Relaxed structures from a DFT study of the aqueous cleavage of the Si-N bond of Si(OH)3-NHSiF3 (a cluster model of silicon nitride) by OH⁻; 3 further explicit waters

They can include metastable forms and fragments. Learned potentials proposed many of the starting structures.

The reactants' complex (3 F, 11 H, 1 N, 7 O and 2 Si atoms, charge -1, singlet), relaxed in B3LYP-D4 in a continuum of water:
24
pbc="F F F"
O -1.104 1.665 -1.688
Si -0.392 1.135 -0.298
O -0.421 2.495 0.634
O -1.021 -0.17 0.359
N 1.288 0.727 -0.65
Si 2.023 -0.724 -0.318
F 1.378 -2.005 -1.023
F 2.072 -1.138 1.225
F 3.549 -0.711 -0.792
O 0.472 1.908 3.169
O -1.501 -0.453 -3.394
O -1.915 -2.041 -1.22
O -0.634 -0.57 2.906
H 0.129 0.976 3.172
H -0.074 2.372 1.552
H -0.789 -0.459 1.911
H 1.871 1.442 -1.089
H 1.437 1.822 3.184
H -0.674 -0.715 -3.827
H -1.642 -1.126 -2.677
H -1.292 -2.78 -1.169
H -1.556 -1.347 -0.574
H -1.241 0.965 -2.373
H 0.037 -1.265 2.98

The products' complex (3 F, 11 H, 1 N, 7 O and 2 Si atoms, charge -1, singlet), relaxed in B3LYP-D4 in a continuum of water:
24
pbc="F F F"
O 1.7 1.668 0.952
Si 1.313 0.067 0.948
O 1.547 -0.534 -0.6
O 2.49 -0.548 1.937
N -1.104 -1.15 -1.281
Si -0.149 -0.705 -2.561
F -1.104 -0.834 -3.856
F 1.086 -1.621 -3.004
F 0.362 0.813 -2.691
O -2.023 1.519 0.873
O -0.178 -0.296 1.342
O -0.191 2.93 -0.604
O -0.813 -2.692 2.269
H 1.097 2.224 0.4
H 2.419 -0.388 -0.995
H 2.421 -1.486 2.167
H -2.099 -1.298 -1.431
H -2.229 1.971 1.705
H -1.342 0.815 1.112
H -0.855 -0.96 -0.301
H -0.111 2.431 -1.433
H -0.94 2.496 -0.122
H -0.735 -2.641 3.233
H -0.562 -1.778 1.942

An intermediate (3 F, 11 H, 1 N, 7 O and 2 Si atoms, charge -1, singlet), relaxed in B3LYP-D4 in a continuum of water:
24
pbc="F F F"
O -0.664 1.278 -0.428
Si -0.162 0.114 0.715
O 0.688 -1.25 0.161
O 1.393 0.932 0.856
N -1.797 -0.778 0.615
Si -2.817 -1.018 1.888
F -4.122 -1.836 1.413
F -3.451 0.276 2.597
F -2.286 -1.896 3.124
O 1.915 -0.975 -2.338
O 3.687 0.367 -0.497
O 0.75 1.537 -2.754
O -0.528 0.327 2.357
H -1.601 1.189 -0.655
H 0.115 -2.029 0.108
H 1.311 1.891 0.944
H -2.098 -1.145 -0.287
H 1.52 -0.118 -2.617
H 2.876 0.586 0.029
H 3.313 -0.131 -1.251
H 0.218 1.488 -1.919
H 0.093 1.601 -3.463
H 0.171 0.741 2.88
H 1.476 -1.151 -1.475

An intermediate (3 F, 11 H, 1 N, 7 O and 2 Si atoms, charge -1, singlet), relaxed in B3LYP-D4 in a continuum of water:
24
pbc="F F F"
O 0.858 0.626 1.249
Si 0.859 1.205 -0.323
O -0.299 2.355 -0.711
O 1.571 0.308 -1.543
N -0.74 -0.084 -0.605
Si -2.257 0.534 -0.106
F -3.263 -0.659 0.225
F -2.999 1.368 -1.236
F -2.225 1.397 1.223
O 2.208 2.26 -0.181
O -0.773 -1.247 2.632
O 1.802 -2.516 -1.145
O -0.38 -2.521 0.355
H 1.593 0.96 1.783
H 0.014 3.271 -0.733
H 2.448 0.64 -1.789
H -0.756 -0.228 -1.623
H 2.133 2.969 0.473
H -0.685 -1.843 1.827
H -0.224 -0.486 2.361
H 0.975 -2.598 -0.578
H 1.815 -1.562 -1.36
H -0.568 -1.098 -0.191
H -1.106 -3.052 -0.004
